Relaxed structures from a DFT study of interstitial H in amorphous In-Ga-Zn oxide (In:Ga:Zn = 5:1:6)

They can include metastable forms and reference structures, such as a clean host or a free molecule. Learned potentials proposed many of the starting structures, and made any amorphous part.

A periodic cell (Ga6HIn30O90Zn36, charge -1), relaxed in HSE06:
163
Lattice="12.7801 0 0 0 12.7801 0 0 0 12.7801" pbc="T T T"
Zn 11.686 1.596 0.056
Zn 8.217 6.952 0.116
Zn 9.715 4.007 0.323
Zn 1.99 5.897 0.311
O 2.305 10.128 0.253
O 12.144 9.829 0.357
O 7.326 12.706 0.522
O 5.568 9.599 0.577
In 11.737 6.209 0.736
O 4.203 12.712 0.702
Zn 4.457 8.063 0.835
O 10.857 12.699 0.877
In 8.825 1.085 1.245
O 5.425 2.737 1.16
O 0.317 2.27 1.299
Zn 6.841 4.056 1.276
In 5.73 11.575 1.4
In 8.61 9.802 1.74
O 8.484 3.057 1.775
O 0.757 5.532 1.758
O 8.141 7.845 1.763
O 10.866 4.55 1.954
Zn 2.467 10.044 2.247
O 11.191 7.489 2.303
O 1.279 8.518 2.429
In 12.13 9.315 2.392
Zn 12.696 3.879 2.597
Zn 1.149 1.19 2.722
O 6.602 5.319 2.688
O 4.415 7.643 2.73
O 10.308 10.379 2.749
Ga 5.064 1.974 2.767
O 4.225 10.629 2.79
O 7.067 10.661 2.845
Zn 10.767 12.323 2.904
O 3.201 1.526 3.109
O 1.856 11.864 3.065
O 5.728 0.29 3.224
Zn 7.779 6.725 3.203
O 9.073 0.457 3.256
In 9.427 3.92 3.397
In 5.598 9.182 3.441
O 2.935 5.166 3.485
In 1.454 6.622 3.475
O 12.371 0.242 3.627
In 4.88 5.796 3.642
Ga 10.977 6.708 3.936
In 3.767 12.351 3.886
O 0.838 2.822 4.041
Zn 7.452 12.277 4.024
O 5.041 3.217 4.104
O 9.32 5.908 4.172
In 2.87 3.291 4.341
O 12.403 5.62 4.285
O 12.394 10.149 4.316
O 6.804 7.778 4.497
Ga 0.684 11.648 4.505
O 7.992 3.073 4.638
O 10.806 3.019 4.733
Zn 10.466 9.855 4.82
Zn 12.317 1.573 5.115
O 11.026 8.013 5.223
O 8.618 10.399 5.218
In 9.244 1.604 5.332
O 1.861 7.592 5.276
O 5.128 9.81 5.396
O 5.103 5.375 5.649
O 1.925 10.415 5.607
In 6.388 3.725 5.713
Zn 0.499 8.962 5.663
Zn 3.337 9.006 5.797
O 7.784 0.1 5.902
O 3.9 12.534 5.94
O 10.539 0.073 5.96
In 11.948 4.513 6.02
Zn 8.806 6.146 6.05
In 7.257 9.06 6.005
O 0.572 12.673 6.074
O 3.188 2.85 6.307
Ga 9.267 11.595 6.479
O 1.081 4.935 6.835
O 12.356 2.593 6.897
O 10.825 10.298 6.908
Zn 5.113 11.175 6.898
O 7.529 5.055 6.955
O 10.46 5.566 7.06
O 8.67 7.858 7.068
In 4.341 1.386 7.22
Zn 5.337 6.269 7.213
O 3.774 7.635 7.189
In 2.129 11.807 7.229
Zn 11.905 11.956 7.248
In 10.794 8.088 7.34
O 9.122 2.257 7.429
O 6.12 2.445 7.366
In 1.866 6.74 7.357
In 1.535 2.946 7.469
O 0.23 8.207 7.51
O 6.375 9.77 7.715
In 7.525 0.911 7.97
O 3.535 10.4 7.995
Zn 10.962 2.005 8.146
O 2.449 0.918 8.191
In 8.96 4.273 8.249
O 8.688 11.777 8.213
O 5.625 12.676 8.169
Zn 4.868 8.732 8.397
O 11.473 0.294 8.842
Zn 7.802 7.523 8.809
O 0.745 11.192 8.81
O 5.932 6.896 8.879
Zn 12.658 9.454 9.075
Zn 7.402 10.653 9.068
H 4.11 2.575 9.17
O 1.63 3.285 9.465
O 10.555 3.424 9.5
O 2.65 6.358 9.508
O 10.972 8.394 9.476
O 8.782 5.991 9.624
O 12.481 5.805 9.668
Zn 9.89 12.328 9.698
Zn 5.674 2.917 9.756
O 7.568 3.525 9.851
In 2.778 10.119 9.906
O 8.44 0.807 10.035
Zn 2.69 1.605 9.995
O 8.05 9.037 9.983
Zn 4.994 12.43 10.013
Zn 0.111 0.002 10.106
Zn 2.923 4.501 10.302
O 4.509 8.951 10.341
In 10.662 6.336 10.425
In 12.525 3.877 10.483
Zn 1.055 6.883 10.502
O 3.209 11.989 10.541
Zn 9.172 2.506 10.625
O 4.94 4.721 10.591
O 1.184 8.977 10.553
O 6.441 11.271 10.644
In 4.476 6.86 10.655
In 7.059 5.317 10.794
O 5.662 1.31 10.919
O 10.732 11.119 10.962
In 9.802 9.254 11.117
O 12.686 1.93 11.19
Zn 7.237 0.15 11.414
In 6.533 9.357 11.548
O 6.497 7.179 11.702
O 1.63 4.474 11.815
O 2.795 1.566 11.899
O 0.487 12.162 11.907
O 11.181 4.874 11.969
O 10.054 7.41 12.128
O 9.813 2.136 12.42
O 0.498 7.262 12.402
Ga 0.946 9.054 12.448
Zn 1.405 2.696 12.548
O 3.49 6.914 12.511
O 8.426 9.935 12.52
Ga 11.659 11.501 12.514
In 2.505 12.207 12.485
Zn 4.687 1.626 12.564
O 7.991 4.986 12.655

A periodic cell (Ga6In30O90Zn36), relaxed in r2SCAN:
162
Lattice="12.7801 0 0 0 12.7801 0 0 0 12.7801" pbc="T T T"
Zn 11.712 1.583 0.043
Zn 8.191 6.963 0.141
O 2.301 10.108 0.245
Zn 9.71 4.008 0.331
Zn 1.964 5.922 0.331
O 12.092 9.813 0.374
O 7.259 0.032 0.458
O 5.542 9.601 0.591
O 4.228 12.758 0.67
In 11.698 6.229 0.751
Zn 4.397 8.084 0.796
O 10.83 12.711 0.925
O 5.4 2.763 1.138
In 8.831 1.076 1.234
O 0.272 2.292 1.33
Zn 6.824 4.067 1.274
In 5.743 11.607 1.375
In 8.637 9.816 1.741
O 8.461 3.053 1.767
O 0.737 5.528 1.763
O 8.017 7.889 1.766
O 10.833 4.572 1.972
O 11.129 7.519 2.314
Zn 2.472 10.008 2.25
O 1.264 8.514 2.413
In 12.12 9.332 2.429
Zn 12.648 3.907 2.65
Zn 1.136 1.213 2.735
O 6.613 5.284 2.738
O 4.347 7.676 2.702
O 4.215 10.641 2.749
Ga 5.068 1.984 2.753
O 10.305 10.408 2.793
O 7.077 10.694 2.826
O 1.829 11.853 3.038
Zn 10.758 12.349 2.965
O 3.18 1.544 3.078
O 5.728 0.295 3.208
Zn 7.793 6.716 3.193
O 9.05 0.467 3.275
In 9.377 3.926 3.408
In 5.614 9.188 3.36
O 2.971 5.181 3.467
In 1.469 6.622 3.47
O 12.373 0.268 3.665
In 4.904 5.887 3.683
In 3.752 12.359 3.841
Ga 10.971 6.716 3.947
Zn 7.434 12.274 4.045
O 0.83 2.847 4.069
O 5.049 3.148 4.17
O 9.305 5.923 4.192
In 2.877 3.314 4.341
O 12.4 5.617 4.275
O 12.388 10.169 4.358
O 6.723 7.716 4.476
Ga 0.696 11.659 4.527
O 10.796 3.032 4.742
O 7.957 3.083 4.686
Zn 10.447 9.869 4.85
Zn 12.318 1.595 5.137
O 11.036 8.027 5.226
O 8.574 10.408 5.214
In 9.235 1.601 5.333
O 1.866 7.6 5.277
O 5.122 9.811 5.35
O 1.933 10.415 5.625
O 5.037 5.381 5.698
Zn 0.49 8.964 5.679
Zn 3.34 8.986 5.727
In 6.355 3.752 5.77
O 7.735 0.125 5.925
O 3.874 12.508 5.904
O 10.512 0.051 5.963
In 11.949 4.518 6.025
Zn 8.765 6.153 6.049
In 7.204 9.038 5.976
O 0.569 12.683 6.116
O 3.208 2.867 6.322
Ga 9.227 11.581 6.502
O 1.087 4.937 6.841
O 12.357 2.586 6.92
O 10.787 10.292 6.926
Zn 5.109 11.161 6.851
O 7.511 5.066 6.991
In 4.354 1.349 7.124
O 10.46 5.614 7.061
O 8.639 7.865 7.052
Zn 5.316 6.299 7.243
O 3.772 7.692 7.198
Zn 11.87 11.945 7.242
In 10.784 8.05 7.348
In 2.123 11.808 7.263
O 9.105 2.272 7.44
In 1.869 6.753 7.38
In 1.546 2.956 7.486
O 0.224 8.219 7.522
O 6.002 2.563 7.61
O 6.354 9.774 7.71
In 7.518 0.929 7.998
O 3.57 10.491 8.081
O 5.625 12.674 8.113
Zn 10.954 1.986 8.153
O 8.659 11.79 8.241
O 2.56 0.95 8.252
In 9.01 4.312 8.259
Zn 4.822 8.797 8.416
O 11.431 0.268 8.846
Zn 7.788 7.569 8.801
O 5.928 6.906 8.906
O 0.742 11.196 8.858
Zn 12.634 9.459 9.085
Zn 7.343 10.686 9.073
O 1.739 3.245 9.494
O 10.6 3.422 9.492
O 2.648 6.353 9.512
O 10.96 8.405 9.496
Zn 5.81 2.983 9.643
O 8.8 6.054 9.611
O 12.504 5.804 9.653
Zn 9.838 12.338 9.737
O 7.678 3.569 9.888
Zn 4.881 12.436 9.923
O 8.01 9.075 9.992
In 2.737 10.156 9.974
O 8.399 0.849 10.056
Zn 2.402 1.429 10.117
Zn 0.024 12.705 10.147
Zn 2.94 4.497 10.354
In 10.684 6.358 10.444
O 4.489 8.977 10.369
In 12.549 3.877 10.492
O 4.935 4.621 10.451
Zn 1.058 6.893 10.509
Zn 9.231 2.52 10.642
In 4.474 6.859 10.624
O 1.147 8.97 10.568
O 6.349 11.329 10.629
O 3.116 12.068 10.585
O 5.483 1.411 10.74
In 7.091 5.357 10.787
O 10.734 11.148 10.971
In 9.782 9.274 11.126
O 12.726 1.901 11.158
Zn 7.114 0.232 11.361
In 6.495 9.386 11.548
O 6.459 7.176 11.71
O 1.608 4.496 11.823
O 2.738 1.602 11.98
O 11.177 4.87 11.97
O 0.449 12.164 11.968
O 10.023 7.421 12.162
O 9.855 2.14 12.42
O 0.473 7.258 12.408
Zn 4.657 1.683 12.511
O 3.482 6.875 12.488
Ga 0.905 9.056 12.465
O 8.402 9.998 12.519
Zn 1.401 2.771 12.648
Ga 11.614 11.5 12.565
In 2.465 12.225 12.584
O 7.986 5.006 12.679

A periodic cell (Ga6HIn30O90Zn36, charge +1), relaxed in r2SCAN:
163
Lattice="12.7801 0 0 0 12.7801 0 0 0 12.7801" pbc="T T T"
Zn 1.613 2.951 0.024
Zn 1.935 5.979 0.243
Zn 8.177 6.928 0.163
O 2.194 10.326 0.171
Zn 11.848 1.387 0.313
O 12.128 9.889 0.313
Zn 9.774 3.949 0.361
O 4.273 0.02 0.596
O 5.586 9.556 0.601
O 7.336 12.731 0.575
In 11.699 6.226 0.754
Zn 4.509 7.971 0.825
O 10.797 12.573 0.977
O 5.435 2.771 1.131
In 8.903 1.041 1.288
O 0.393 2.31 1.294
Zn 6.878 4.026 1.325
In 5.69 11.596 1.388
O 0.775 5.505 1.702
O 8.096 7.953 1.725
In 8.56 9.925 1.682
O 8.538 3.015 1.763
O 10.864 4.576 1.991
O 1.276 8.55 2.237
Zn 2.454 10.089 2.158
O 11.21 7.489 2.348
In 12.094 9.355 2.36
Ga 5.045 2.001 2.737
Zn 12.649 3.967 2.721
O 6.712 5.314 2.72
O 4.364 7.606 2.714
O 4.194 10.637 2.736
Zn 1.177 1.203 2.762
O 10.247 10.35 2.79
O 7.02 10.691 2.852
O 1.834 11.882 3.023
O 3.184 1.554 3.074
Zn 10.723 12.268 3.071
O 5.697 0.313 3.205
Zn 7.862 6.784 3.171
O 9.034 0.439 3.317
In 9.388 3.93 3.436
In 1.533 6.66 3.374
In 5.575 9.166 3.391
O 2.982 5.171 3.46
O 12.364 0.268 3.622
In 4.957 5.792 3.668
In 3.751 12.36 3.859
O 0.815 2.839 4.019
Ga 11.031 6.683 3.981
Zn 7.371 12.3 4.035
O 5.049 3.22 4.117
O 9.338 5.934 4.207
O 12.457 5.566 4.287
O 12.355 10.152 4.293
In 2.858 3.319 4.366
O 6.722 7.676 4.456
Ga 0.68 11.628 4.482
O 7.957 3.066 4.691
O 10.784 3.003 4.763
Zn 10.408 9.802 4.822
Zn 12.351 1.59 5.108
O 1.8 7.564 5.229
O 8.538 10.305 5.216
In 9.217 1.574 5.349
O 11.102 7.995 5.263
O 5.081 9.738 5.365
Zn 0.423 8.917 5.646
O 1.884 10.363 5.577
O 5.052 5.339 5.703
Zn 3.289 8.949 5.705
In 6.354 3.708 5.79
O 10.448 12.731 5.847
O 7.689 0.098 5.926
O 3.896 12.437 5.907
In 7.181 8.941 5.999
In 12.019 4.46 6.056
Zn 8.798 6.063 6.083
O 0.536 12.621 6.072
O 3.024 2.674 6.268
Ga 9.13 11.547 6.445
O 12.394 2.525 6.89
O 10.752 10.254 6.91
Zn 5.102 11.132 6.875
O 7.554 4.964 7.048
O 1.076 4.838 7.066
O 10.471 5.478 7.09
O 8.644 7.775 7.095
Zn 11.803 11.914 7.094
In 4.274 1.301 7.158
Zn 5.209 6.316 7.213
O 3.687 7.657 7.174
In 2.099 11.723 7.218
In 1.814 6.722 7.37
In 10.769 8.092 7.372
O 9.096 2.157 7.52
O 0.212 8.226 7.544
O 5.965 2.533 7.578
In 1.55 2.817 7.734
O 6.334 9.745 7.691
In 7.465 0.87 8.059
Zn 11.036 1.945 8.14
O 3.547 10.415 8.055
O 2.485 0.78 8.22
O 8.62 11.74 8.207
O 5.599 12.657 8.165
In 9.069 4.198 8.255
Zn 4.763 8.786 8.39
O 11.456 0.183 8.732
O 5.853 6.982 8.831
Zn 7.754 7.419 8.825
Zn 7.36 10.572 9.048
O 0.85 11.174 8.958
O 3.215 3.146 9.114
Zn 12.663 9.47 9.122
Zn 5.176 3.151 9.36
O 2.609 6.381 9.528
O 10.956 8.364 9.513
O 10.58 3.296 9.557
Zn 9.933 12.202 9.592
O 8.716 5.841 9.67
O 12.446 5.797 9.655
O 0.622 2.183 9.769
Zn 0.239 0.105 9.873
O 8.009 8.961 10.005
In 2.768 10.258 9.996
Zn 2.636 1.469 10.088
Zn 5.09 12.587 10.098
O 8.503 0.6 10.238
O 7.676 3.256 10.201
Zn 2.892 4.576 10.287
In 10.616 6.347 10.438
Zn 0.989 6.96 10.446
O 4.484 8.989 10.382
H 7.019 2.548 10.454
In 12.457 3.895 10.518
O 5.036 4.767 10.53
O 5.487 1.659 10.623
In 4.479 6.878 10.604
O 1.198 8.986 10.587
O 6.397 11.244 10.625
O 3.228 12.165 10.617
Zn 9.384 2.247 10.724
In 7.064 5.192 10.923
O 10.789 11.054 10.893
In 9.776 9.244 11.128
In 6.427 9.297 11.507
Zn 7.785 12.181 11.608
O 1.538 4.483 11.685
O 6.475 7.131 11.742
O 0.242 12.712 11.938
O 2.762 1.706 12.017
O 11.175 4.852 11.969
O 10.006 7.411 12.169
Zn 4.802 1.698 12.437
O 0.44 7.268 12.38
O 8.407 10.241 12.422
Ga 11.629 11.542 12.45
O 10.129 2.081 12.494
O 3.483 6.888 12.475
Ga 0.932 9.06 12.476
In 2.428 12.403 12.55
O 8.058 4.973 12.744

A periodic cell (Ga6HIn30O90Zn36, charge +1), relaxed in HSE06:
163
Lattice="12.7801 0 0 0 12.7801 0 0 0 12.7801" pbc="T T T"
Zn 1.622 2.93 0.011
Zn 8.19 6.932 0.143
Zn 1.964 5.977 0.244
O 2.18 10.329 0.196
Zn 11.838 1.378 0.316
O 12.14 9.896 0.328
Zn 9.777 3.959 0.371
O 5.595 9.557 0.576
O 7.341 12.729 0.588
O 4.28 12.764 0.578
In 11.742 6.206 0.765
Zn 4.559 7.945 0.833
O 10.785 12.574 0.957
O 5.443 2.756 1.145
In 8.889 1.056 1.289
O 0.399 2.294 1.282
Zn 6.882 4.025 1.341
In 5.692 11.578 1.386
O 0.801 5.504 1.712
O 8.146 7.925 1.725
In 8.547 9.896 1.679
O 8.546 3.024 1.785
O 10.882 4.568 1.993
Zn 2.446 10.087 2.177
O 11.243 7.464 2.348
O 1.273 8.542 2.299
In 12.093 9.335 2.359
Ga 5.049 1.995 2.75
Zn 12.666 3.953 2.713
O 6.666 5.333 2.706
O 4.402 7.61 2.723
O 4.201 10.636 2.739
Zn 1.174 1.195 2.764
O 10.243 10.334 2.763
O 7.019 10.677 2.842
Zn 10.723 12.262 3.031
O 3.192 1.548 3.077
O 1.844 11.88 3.053
O 5.693 0.304 3.204
Zn 7.837 6.777 3.177
O 9.044 0.447 3.304
In 9.418 3.922 3.444
In 1.508 6.648 3.403
In 5.566 9.179 3.427
O 2.965 5.17 3.501
O 12.363 0.25 3.616
In 4.93 5.785 3.658
In 3.756 12.358 3.853
O 0.827 2.828 4.013
Ga 11.02 6.679 3.986
Zn 7.384 12.311 4.012
O 5.048 3.198 4.139
O 9.334 5.921 4.2
O 12.444 5.565 4.304
O 12.345 10.151 4.279
In 2.863 3.3 4.366
O 6.761 7.735 4.461
Ga 0.671 11.621 4.486
O 7.976 3.083 4.699
O 10.791 2.989 4.761
Zn 10.401 9.808 4.801
Zn 12.353 1.582 5.103
O 1.774 7.555 5.245
O 8.546 10.325 5.228
O 11.071 7.995 5.265
In 9.217 1.587 5.352
O 5.056 9.731 5.379
Zn 0.409 8.92 5.643
O 1.857 10.365 5.6
O 5.108 5.361 5.675
Zn 3.263 8.959 5.733
In 6.37 3.717 5.789
O 7.7 0.115 5.912
O 3.887 12.451 5.896
O 10.447 12.763 5.862
In 7.213 8.956 6.01
In 12.022 4.449 6.061
Zn 8.82 6.05 6.094
O 0.54 12.623 6.067
O 3.017 2.688 6.274
Ga 9.138 11.573 6.442
O 12.407 2.529 6.892
O 10.755 10.282 6.903
Zn 5.091 11.137 6.867
In 4.267 1.308 7.141
O 1.059 4.846 7.091
O 7.569 4.948 7.055
O 10.465 5.409 7.082
O 8.655 7.772 7.102
Zn 11.806 11.944 7.1
Zn 5.166 6.329 7.197
O 3.649 7.647 7.187
In 2.097 11.74 7.214
In 1.78 6.728 7.369
In 10.75 8.162 7.368
O 9.088 2.154 7.531
O 0.189 8.225 7.544
O 5.952 2.529 7.555
In 1.554 2.829 7.738
O 6.336 9.75 7.673
In 7.459 0.872 8.031
O 3.534 10.412 8.034
Zn 11.044 1.957 8.145
O 5.601 12.671 8.148
O 2.495 0.79 8.216
O 8.613 11.754 8.197
In 9.075 4.189 8.256
Zn 4.768 8.784 8.376
O 11.454 0.194 8.746
O 5.84 6.997 8.808
Zn 7.747 7.406 8.831
O 0.85 11.178 8.938
Zn 7.353 10.582 9.034
O 3.212 3.163 9.111
Zn 12.665 9.471 9.117
Zn 5.176 3.15 9.358
O 2.609 6.393 9.543
O 10.938 8.375 9.498
O 10.574 3.295 9.57
Zn 9.928 12.208 9.589
O 8.718 5.829 9.676
O 12.434 5.814 9.681
O 0.621 2.212 9.771
Zn 0.236 0.104 9.879
O 7.999 8.97 9.992
In 2.769 10.248 9.963
Zn 2.648 1.494 10.083
Zn 5.091 12.584 10.084
O 7.657 3.247 10.22
O 8.503 0.588 10.251
Zn 2.893 4.591 10.288
In 10.607 6.359 10.439
O 4.474 8.985 10.367
H 7.004 2.542 10.468
In 12.448 3.914 10.513
O 5.056 4.783 10.509
Zn 0.995 6.963 10.464
O 5.461 1.656 10.623
In 4.492 6.881 10.596
O 1.197 9.004 10.586
O 6.397 11.241 10.618
O 3.225 12.135 10.598
Zn 9.369 2.241 10.731
In 7.07 5.183 10.931
O 10.769 11.046 10.902
In 9.752 9.248 11.112
In 6.42 9.301 11.489
Zn 7.778 12.17 11.62
O 1.538 4.475 11.691
O 6.493 7.138 11.714
O 0.239 12.694 11.931
O 2.759 1.671 12.017
O 11.186 4.873 11.976
O 10.006 7.431 12.139
O 0.472 7.28 12.402
O 8.399 10.223 12.427
Ga 11.623 11.535 12.447
Zn 4.804 1.679 12.452
O 10.115 2.091 12.509
O 3.536 6.854 12.48
Ga 0.927 9.08 12.464
In 2.447 12.375 12.521
O 8.054 4.971 12.742

A periodic cell (Ga6HIn30O90Zn36, charge +1), relaxed in r2SCAN:
163
Lattice="12.7801 0 0 0 12.7801 0 0 0 12.7801" pbc="T T T"
Zn 8.167 6.902 0.131
Zn 11.864 1.407 0.159
Zn 1.933 5.965 0.218
O 2.15 10.307 0.225
Zn 9.807 3.968 0.318
O 12.103 9.895 0.3
O 7.263 0.216 0.555
H 6.695 1.026 0.579
O 5.548 9.524 0.592
O 4.263 12.739 0.555
In 11.711 6.244 0.761
Zn 4.489 7.932 0.854
O 10.833 12.602 0.97
O 5.662 2.518 1.09
In 9.085 1.081 1.293
O 0.344 2.316 1.251
Zn 6.921 4.003 1.284
In 5.58 11.5 1.419
O 8.594 3.025 1.74
O 0.782 5.503 1.689
O 8.062 7.925 1.701
In 8.592 9.868 1.718
O 10.874 4.587 1.972
Zn 2.418 10.069 2.2
O 11.184 7.505 2.339
O 1.259 8.524 2.285
In 12.1 9.358 2.362
O 6.675 5.312 2.639
Zn 1.164 1.201 2.706
Ga 5.068 1.947 2.743
Zn 12.65 3.959 2.692
O 4.368 7.582 2.739
O 10.263 10.353 2.805
O 4.162 10.592 2.798
O 7.008 10.685 2.794
O 3.206 1.536 3.033
O 1.834 11.895 3.017
Zn 10.731 12.257 3.145
O 5.682 0.248 3.207
Zn 7.844 6.752 3.155
O 9.025 0.41 3.278
In 9.422 3.932 3.431
O 2.97 5.144 3.441
In 1.527 6.639 3.396
In 5.579 9.133 3.423
O 12.373 0.281 3.622
In 4.945 5.747 3.661
In 3.727 12.348 3.912
O 0.823 2.821 3.959
Ga 11.031 6.688 3.973
Zn 7.378 12.271 4.036
O 5.059 3.228 4.053
O 9.335 5.935 4.186
In 2.857 3.29 4.343
O 12.455 5.566 4.283
O 12.37 10.159 4.299
O 6.754 7.671 4.464
Ga 0.678 11.645 4.48
O 7.96 3.036 4.63
O 10.797 3.007 4.76
Zn 10.426 9.806 4.854
Zn 12.39 1.618 5.109
O 1.825 7.566 5.239
O 8.534 10.327 5.189
O 11.106 7.995 5.253
In 9.233 1.578 5.354
O 5.127 9.755 5.386
O 1.925 10.382 5.546
Zn 0.457 8.929 5.644
O 5.034 5.293 5.692
Zn 3.32 8.965 5.739
In 6.375 3.686 5.751
O 10.456 12.701 5.783
O 7.701 0.095 5.912
In 7.198 8.96 6.005
O 3.919 12.465 5.951
In 12.014 4.489 6.085
Zn 8.811 6.094 6.072
O 0.544 12.628 6.072
O 2.944 2.555 6.208
Ga 9.135 11.551 6.444
O 12.404 2.55 6.889
O 10.752 10.254 6.906
Zn 5.131 11.152 6.897
O 7.536 5 6.976
O 1.095 4.85 7.057
O 10.47 5.533 7.092
O 3.753 7.625 7.149
O 8.658 7.811 7.085
Zn 11.8 11.928 7.095
In 4.259 1.348 7.244
Zn 5.29 6.258 7.21
In 2.121 11.74 7.202
In 1.857 6.724 7.362
In 10.795 8.052 7.369
O 9.116 2.168 7.481
O 6.003 2.5 7.507
O 0.232 8.23 7.532
O 6.363 9.745 7.723
In 1.569 2.837 7.759
In 7.472 0.903 8.046
O 3.554 10.378 8.012
Zn 11.034 2.005 8.155
O 8.644 11.779 8.212
O 5.618 12.65 8.194
O 2.466 0.76 8.29
In 8.973 4.224 8.291
Zn 4.798 8.748 8.377
O 11.493 0.231 8.718
O 5.898 6.941 8.843
Zn 7.776 7.506 8.825
O 0.846 11.172 8.912
O 3.364 3.161 8.973
Zn 12.638 9.493 9.097
Zn 7.372 10.632 9.061
Zn 5.518 3.111 9.473
O 2.63 6.37 9.507
O 10.947 8.428 9.512
O 10.537 3.326 9.566
O 12.442 5.843 9.625
O 8.765 5.977 9.645
Zn 9.955 12.319 9.592
Zn 0.363 0.198 9.777
O 0.66 2.263 9.751
O 7.599 3.417 9.853
In 2.743 10.207 9.932
O 7.996 9.024 10.049
Zn 2.917 1.533 10.102
Zn 5.043 12.474 10.094
Zn 2.972 4.52 10.21
O 8.451 0.629 10.255
In 10.638 6.424 10.44
Zn 1.021 6.942 10.436
O 4.478 8.959 10.356
In 12.424 3.933 10.462
O 5.045 1.572 10.585
O 5.034 4.75 10.606
In 4.484 6.843 10.611
O 1.175 8.979 10.571
O 3.188 12.067 10.633
Zn 9.134 2.389 10.683
O 6.398 11.243 10.675
In 7.099 5.224 10.831
O 10.727 11.111 10.899
In 9.755 9.302 11.154
In 6.374 9.281 11.493
O 1.578 4.508 11.611
Zn 7.83 12.159 11.601
O 6.484 7.136 11.734
O 0.225 12.72 11.886
O 11.191 4.905 11.956
O 2.651 1.671 12.07
O 9.986 7.473 12.178
O 10.106 2.098 12.393
O 0.437 7.272 12.373
Ga 11.63 11.556 12.426
Zn 4.619 1.714 12.455
O 3.471 6.896 12.471
Ga 0.907 9.064 12.451
O 8.407 10.402 12.497
In 2.376 12.36 12.53
Zn 1.518 2.999 12.74
O 8.066 4.942 12.677

A periodic cell (Ga6HIn30O90Zn36, charge +1), relaxed in HSE06:
163
Lattice="12.7801 0 0 0 12.7801 0 0 0 12.7801" pbc="T T T"
Zn 8.178 6.912 0.111
Zn 11.858 1.396 0.164
Zn 1.966 5.961 0.224
O 2.141 10.314 0.246
Zn 9.813 3.982 0.326
O 12.119 9.905 0.318
O 4.274 12.704 0.539
O 7.275 0.227 0.565
H 6.698 1.024 0.607
O 5.559 9.522 0.563
In 11.764 6.216 0.777
Zn 4.55 7.899 0.858
O 10.815 12.605 0.951
O 5.666 2.503 1.097
O 0.355 2.301 1.238
In 9.078 1.103 1.291
Zn 6.927 4.001 1.296
In 5.571 11.47 1.421
O 0.812 5.497 1.704
O 8.106 7.902 1.701
In 8.573 9.849 1.708
O 8.605 3.039 1.761
O 10.897 4.574 1.976
Zn 2.407 10.067 2.217
O 11.22 7.473 2.34
O 1.254 8.517 2.337
In 12.094 9.334 2.361
O 6.638 5.326 2.624
Zn 1.159 1.19 2.711
Ga 5.072 1.94 2.749
Zn 12.67 3.94 2.686
O 4.412 7.577 2.744
O 10.255 10.333 2.775
O 4.165 10.585 2.803
O 7.001 10.671 2.785
O 3.216 1.53 3.035
O 1.844 11.892 3.049
Zn 10.734 12.247 3.087
O 5.678 0.239 3.205
Zn 7.822 6.746 3.16
O 9.039 0.417 3.261
In 9.45 3.927 3.44
In 1.506 6.626 3.424
O 2.954 5.139 3.482
In 5.571 9.138 3.458
O 12.369 0.259 3.615
In 4.921 5.728 3.645
In 3.732 12.347 3.905
O 0.836 2.804 3.957
Ga 11.022 6.681 3.98
Zn 7.393 12.287 4.01
O 5.061 3.212 4.063
O 9.333 5.923 4.18
In 2.862 3.268 4.342
O 12.443 5.563 4.305
O 12.357 10.156 4.282
O 6.798 7.728 4.467
Ga 0.668 11.637 4.486
O 7.978 3.053 4.639
O 10.803 2.993 4.759
Zn 10.417 9.812 4.831
Zn 12.388 1.607 5.106
O 8.539 10.347 5.2
O 1.797 7.556 5.255
O 11.075 7.994 5.256
In 9.235 1.593 5.36
O 5.102 9.741 5.399
Zn 0.44 8.93 5.641
O 1.893 10.38 5.573
O 5.088 5.315 5.661
In 6.39 3.696 5.752
Zn 3.29 8.971 5.765
O 10.456 12.737 5.806
O 7.712 0.114 5.895
O 3.903 12.475 5.937
In 7.226 8.976 6.015
In 12.014 4.479 6.096
Zn 8.831 6.08 6.085
O 0.546 12.629 6.067
O 2.952 2.591 6.222
Ga 9.143 11.576 6.439
O 12.417 2.553 6.891
O 10.751 10.28 6.896
Zn 5.113 11.152 6.887
O 7.55 4.983 6.982
O 1.072 4.859 7.092
O 10.456 5.457 7.092
O 8.665 7.81 7.092
Zn 11.801 11.958 7.102
In 4.253 1.351 7.222
Zn 5.242 6.276 7.192
O 3.709 7.615 7.163
In 2.115 11.753 7.203
In 1.819 6.73 7.369
In 10.773 8.13 7.367
O 9.108 2.163 7.49
O 5.993 2.493 7.486
O 0.207 8.232 7.534
O 6.361 9.751 7.704
In 1.573 2.849 7.765
In 7.466 0.903 8.01
O 3.539 10.377 7.998
Zn 11.04 2.014 8.156
O 8.634 11.793 8.199
O 5.619 12.66 8.171
O 2.48 0.77 8.28
In 8.972 4.216 8.297
Zn 4.799 8.748 8.363
O 11.487 0.24 8.733
O 5.88 6.962 8.819
Zn 7.765 7.491 8.829
O 0.847 11.177 8.902
O 3.35 3.176 8.982
Zn 7.359 10.645 9.044
Zn 12.643 9.492 9.101
Zn 5.523 3.112 9.471
O 2.628 6.383 9.522
O 10.929 8.443 9.498
O 10.536 3.325 9.574
Zn 9.945 12.32 9.592
O 12.429 5.864 9.656
O 8.764 5.973 9.655
Zn 0.348 0.202 9.792
O 0.651 2.289 9.754
O 7.6 3.423 9.856
In 2.741 10.196 9.908
O 7.979 9.037 10.033
Zn 2.933 1.548 10.094
Zn 5.042 12.475 10.071
Zn 2.97 4.54 10.213
O 8.453 0.617 10.267
O 4.467 8.955 10.343
In 10.626 6.442 10.443
In 12.414 3.955 10.454
Zn 1.027 6.944 10.462
O 5.038 1.569 10.577
O 5.054 4.767 10.584
In 4.495 6.847 10.602
O 1.176 8.995 10.577
O 3.192 12.037 10.616
Zn 9.131 2.376 10.68
O 6.394 11.245 10.666
In 7.107 5.215 10.84
O 10.711 11.105 10.908
In 9.725 9.312 11.134
In 6.359 9.287 11.466
O 1.575 4.502 11.624
Zn 7.815 12.156 11.614
O 6.498 7.144 11.707
O 0.221 12.704 11.887
O 11.2 4.931 11.964
O 2.657 1.636 12.065
O 9.976 7.501 12.144
O 10.1 2.113 12.41
O 0.472 7.283 12.402
Ga 0.907 9.081 12.449
Ga 11.622 11.547 12.425
Zn 4.63 1.683 12.457
O 3.527 6.859 12.478
O 8.403 10.391 12.499
In 2.396 12.335 12.502
Zn 1.536 2.973 12.725
O 8.064 4.942 12.676
